Relaxed point defects in LaSr2ZnCu2Si3 (Cmcm)

Each is one defect in a periodic cell, named by the atoms that it adds and removes. Nearby atoms may have rearranged, and its site needn't be the most stable one. Unless it was free, the lattice is the bulk crystal's, which may come from another functional.

One Sr vacancy (Cu12La6Si18Sr11Zn6), relaxed in LDA:
53
Lattice="-6.1397 -3.5622 -8.7077 6.1397 -3.5622 -8.7077 0 0 26.1231" pbc="T T T"
Cu -2.042 -5.934 -10.899
Si 0.009 -4.835 -10.935
Si -4.044 -4.721 -10.892
Si 4.086 -4.716 -10.866
La -0.032 -7.08 -8.713
La -6.048 -3.562 -8.708
Sr 2.052 -3.562 -8.708
Zn -0.052 -4.689 -6.568
Cu 4.091 -4.747 -6.554
Cu -4.072 -4.737 -6.526
Sr 2.086 -3.576 -4.359
Sr -2.071 -3.558 -4.349
Si 0.006 -4.828 -2.158
Si -4.077 -4.723 -2.162
Si 4.075 -4.732 -2.17
Cu -4.078 -2.374 -2.178
Zn 0.022 -2.396 -2.186
Sr -2.071 -3.557 -0.012
Sr 2.104 -3.524 0.002
Zn 0.004 -4.726 2.149
Cu -4.091 -4.742 2.154
Cu 4.089 -4.747 2.181
Si -4.082 -2.397 2.159
Si 4.063 -2.406 2.218
Si -0.001 -2.305 2.169
La 0.009 -0.009 4.346
La 0.009 -7.116 4.361
Sr -2.083 -3.562 4.354
Sr 2.058 -3.562 4.354
Si -0.001 -4.82 6.538
Si -4.082 -4.727 6.549
Si 4.063 -4.719 6.489
Cu 4.089 -2.378 6.527
Cu -4.091 -2.382 6.554
Zn 0.004 -2.399 6.558
Sr -2.071 -3.567 8.719
Sr 2.104 -3.601 8.706
Cu -4.078 -4.75 10.886
Zn 0.022 -4.728 10.893
Si -4.077 -2.402 10.87
Si 4.075 -2.392 10.878
Si 0.006 -2.297 10.866
Sr -2.071 -3.567 13.057
Sr 2.086 -3.549 13.067
La 0 0 13.062
Cu -4.072 -2.387 15.234
Zn -0.052 -2.436 15.275
Cu 4.091 -2.377 15.262
La -0.032 -0.045 17.421
Si -4.044 -2.404 19.6
Si 4.086 -2.409 19.574
Si 0.009 -2.29 19.643
Cu -2.042 -1.19 19.606

One La vacancy (Cu12La5Si18Sr12Zn6), relaxed in LDA:
53
Lattice="-6.1397 -3.5622 -8.7077 6.1397 -3.5622 -8.7077 0 0 26.1231" pbc="T T T"
La 0 -7.122 -13.052
Si -4.046 -4.716 -11
Si 4.046 -4.716 -11
Si 0 -4.813 -10.857
Sr -2.169 -3.562 -8.708
Sr 2.169 -3.562 -8.708
Zn 0 -4.721 -6.579
Cu -4.095 -4.744 -6.464
Cu 4.095 -4.744 -6.464
Sr -2.047 -3.593 -4.335
Sr 2.047 -3.593 -4.335
Cu -4.088 -2.375 -2.185
Cu 4.088 -2.375 -2.185
Zn 0 -2.329 -2.172
Si 0 -4.814 -2.145
Si -4.066 -4.727 -2.142
Si 4.066 -4.727 -2.142
La 0 -7.121 0.019
Sr -2.048 -3.496 0.004
Sr 2.048 -3.496 0.004
Cu -4.092 -4.749 2.139
Cu 4.092 -4.749 2.139
Zn 0 -4.71 2.182
Si -4.085 -2.406 2.175
Si 4.085 -2.406 2.175
Si 0 -2.289 2.252
Sr -2.101 -3.562 4.354
Sr 2.101 -3.562 4.354
Si 0 -4.836 6.456
Si -4.085 -4.719 6.533
Si 4.085 -4.719 6.533
Zn 0 -2.415 6.526
Cu -4.092 -2.375 6.569
Cu 4.092 -2.375 6.569
Sr -2.048 -3.629 8.703
Sr 2.048 -3.629 8.703
La 0 -0.003 8.688
Si -4.066 -2.398 10.85
Si 4.066 -2.398 10.85
Zn 0 -4.795 10.88
Cu -4.088 -4.749 10.892
Cu 4.088 -4.749 10.892
Si 0 -2.31 10.853
Sr -2.047 -3.532 13.043
Sr 2.047 -3.532 13.043
La 0 0 13.062
Cu -4.095 -2.381 15.172
Cu 4.095 -2.381 15.172
Zn 0 -2.403 15.287
Si 0 -2.312 19.565
Si -4.046 -2.409 19.708
Si 4.046 -2.409 19.708
La 0 -0.002 21.76

One Cu vacancy (Cu11La6Si18Sr12Zn6), relaxed in LDA:
53
Lattice="-6.1397 -3.5622 -8.7077 6.1397 -3.5622 -8.7077 0 0 26.1231" pbc="T T T"
Si -0.006 -4.818 -10.881
Si -4.072 -4.718 -10.881
Si 4.069 -4.725 -10.934
Sr 2.079 -3.576 -8.733
Zn 0.005 -4.724 -6.533
Cu 4.083 -4.747 -6.534
Sr -2.087 -3.537 -4.402
Sr 2.083 -3.575 -4.339
La 6.114 -3.568 -4.319
Si -0.004 -4.829 -2.187
Si -4.071 -4.729 -2.173
Si 4.072 -4.726 -2.161
Cu -4.095 -2.381 -2.195
Zn 0 -2.404 -2.203
Cu 4.085 -2.372 -2.157
Sr 2.075 -3.557 -0.005
Sr -2.075 -3.547 -0.025
Si -2.033 -5.858 2.177
Cu -4.085 -4.753 2.174
Zn 0.028 -4.7 2.175
Cu 4.099 -4.745 2.175
Si -4.061 -2.404 2.172
Si 4.081 -2.415 2.176
Si -0.015 -2.288 2.173
Cu 2.051 -1.226 2.175
Sr 2.084 -3.561 4.361
Sr -2.074 -3.544 4.369
Si 0.003 -4.821 6.524
Si -4.08 -4.727 6.519
Cu -4.098 -2.384 6.541
Cu 4.088 -2.379 6.541
Si 4.074 -4.723 6.567
Zn 0.009 -2.407 6.554
Sr -2.083 -3.563 8.703
La 6.125 -3.568 8.745
La -0.004 -0.007 8.717
Sr 2.107 -3.589 8.767
Cu -4.076 -4.727 10.882
Zn -0.044 -4.717 10.882
Si -4.055 -2.382 10.886
Si -0.007 -2.304 10.886
Sr 2.096 -3.585 13.005
La 6.126 -3.565 13.02
Sr -2.082 -3.557 13.068
La -0.008 -0.008 13.058
Cu -4.092 -2.377 15.247
Zn 0 -2.404 15.244
Cu 4.086 -2.377 15.211
La 6.112 -3.564 17.376
Sr -2.085 -3.528 17.467
Si -4.256 -2.509 19.591
Si 4.05 -2.418 19.587
Si 0.086 -2.332 19.596

One Zn vacancy (Cu12La6Si18Sr12Zn5), relaxed in LDA:
53
Lattice="-6.1397 -3.5622 -8.7077 6.1397 -3.5622 -8.7077 0 0 26.1231" pbc="T T T"
La 0 -7.09 -13.126
Si 0 -4.814 -10.936
Si -4.075 -4.711 -10.899
Si 4.075 -4.711 -10.899
La 0 -7.099 -8.761
Zn 0 -4.727 -6.532
La 0 -7.094 -4.308
Sr -2.052 -3.577 -4.324
Sr 2.052 -3.577 -4.324
Si -4.077 -4.725 -2.175
Si 4.077 -4.725 -2.175
Cu -4.087 -2.374 -2.207
Zn 0 -2.378 -2.153
Cu 4.087 -2.374 -2.207
Si 0 -4.817 -2.147
Sr -2.077 -3.558 -0.003
Sr 2.077 -3.558 -0.003
Cu -4.059 -4.727 2.174
Zn 0 -4.729 2.169
Cu 4.059 -4.727 2.174
Si -4.088 -2.389 2.173
Si 4.088 -2.389 2.173
Si 0 -2.324 2.18
Cu -2.052 -1.215 2.176
Cu 2.052 -1.215 2.176
La 0 -7.12 4.348
Sr -2.075 -3.565 4.356
Sr 2.075 -3.565 4.356
Si -4.063 -4.719 6.539
Si 4.063 -4.719 6.539
Zn 0 -2.398 6.529
Si 0 -4.824 6.553
Cu -4.079 -2.38 6.563
Cu 4.079 -2.38 6.563
La 0 -7.075 8.776
Sr -2.02 -3.59 8.777
Sr 2.02 -3.59 8.777
Si -4.085 -2.4 10.882
Si 4.085 -2.4 10.882
Si 0 -2.099 10.886
Sr -2.029 -3.583 12.991
Sr 2.029 -3.583 12.991
Cu -4.089 -2.376 15.237
Zn 0 -2.39 15.217
Cu 4.089 -2.376 15.237
Sr -2.06 -3.573 17.382
Sr 2.06 -3.573 17.382
La 0 -0.008 17.426
Si -3.99 -2.475 19.594
Si 3.99 -2.475 19.594
Si 0 -2.325 19.589
Cu -2.048 -1.191 19.592
Cu 2.048 -1.191 19.592

One Si vacancy (Cu12La6Si17Sr12Zn6), relaxed in LDA:
53
Lattice="-6.1397 -3.5622 -8.7077 6.1397 -3.5622 -8.7077 0 0 26.1231" pbc="T T T"
Si 0.014 -4.813 -10.908
Si -4.076 -4.72 -10.899
Si 4.077 -4.718 -10.928
La -0.027 -7.108 -8.74
Sr -2.076 -3.578 -8.725
Si 2.075 -5.883 -6.524
Cu -4.086 -4.752 -6.529
Zn -0.019 -4.712 -6.529
Cu 4.102 -4.722 -6.533
La -0.03 -7.102 -4.323
Sr -2.082 -3.582 -4.332
Sr 2.077 -3.564 -4.335
Si 4.079 -4.733 -2.183
Cu -4.083 -2.378 -2.18
Zn -0.004 -2.403 -2.167
Cu 4.094 -2.376 -2.188
Si -0.003 -4.821 -2.122
Si -4.061 -4.727 -2.122
Sr 2.086 -3.551 -0.011
Sr -2.081 -3.544 0.038
Zn 0.042 -4.718 2.168
Cu 4.076 -4.739 2.18
Cu -4.341 -4.587 2.178
Si 4.071 -2.4 2.18
Si -0.002 -2.293 2.175
Sr -2.073 -3.552 4.315
Sr 2.088 -3.552 4.375
La 0 -0.003 4.368
Si 0.004 -4.819 6.496
Si -4.058 -4.727 6.491
Cu -4.083 -2.379 6.527
Zn 0.008 -2.403 6.54
Si 4.077 -4.716 6.578
Cu 4.096 -2.379 6.604
Sr -2.065 -3.572 8.691
Sr 2.09 -3.555 8.769
Cu -4.058 -4.749 10.881
Zn -0.025 -4.74 10.884
Si -4.06 -2.417 10.882
Si -0.056 -2.342 10.893
Sr 2.097 -3.553 12.996
La -6.078 -3.595 13.08
Sr -2.071 -3.561 13.074
Zn 0.009 -2.406 15.224
Cu 4.101 -2.38 15.18
Cu -4.085 -2.371 15.251
Sr 2.087 -3.563 17.391
La 6.13 -3.559 17.408
La 0.074 -0.042 17.389
Si -4.121 -2.416 19.586
Si 4.072 -2.402 19.592
Si 0.052 -2.297 19.593
Cu -2.048 -1.392 19.589
